Relaxed surfaces of ZrGe (P213)

Miller indices refer to the conventional cell with roughly a = 5.3 Å. A slab's termination, or an adsorbate's site, needn't be the most stable one. Unless it was free, the lattice is the bulk crystal's, which may come from another functional.

A (100) slab (12 Ge and 12 Zr atoms), relaxed in r2SCAN with the first 8 atoms held:
24
Lattice="5.3968 0 0 0 5.3968 0 0 0 29.6082" pbc="T T F"
Zr 0.791 0.791 12.897
Ge 1.832 3.565 12.972
Ge 3.565 0.866 13.938
Zr 4.606 3.49 14.013
Zr 1.907 4.606 15.595
Ge 0.866 1.832 15.67
Ge 4.531 4.531 16.636
Zr 3.49 1.907 16.711
Ge 2.053 4.416 7.535
Zr 2.067 1.757 8.043
Ge 4.748 1.544 8.428
Zr 4.696 4.225 8.481
Zr 1.828 4.894 10.31
Ge 0.833 2.25 10.532
Zr 3.496 1.995 11.185
Ge 4.464 4.619 11.294
Ge 1.766 3.476 18.314
Zr 0.797 0.703 18.423
Ge 3.531 0.449 19.077
Zr 4.526 3.201 19.298
Zr 1.998 3.87 21.127
Ge 2.05 1.154 21.18
Zr 4.766 0.942 21.565
Ge 4.752 3.679 22.073
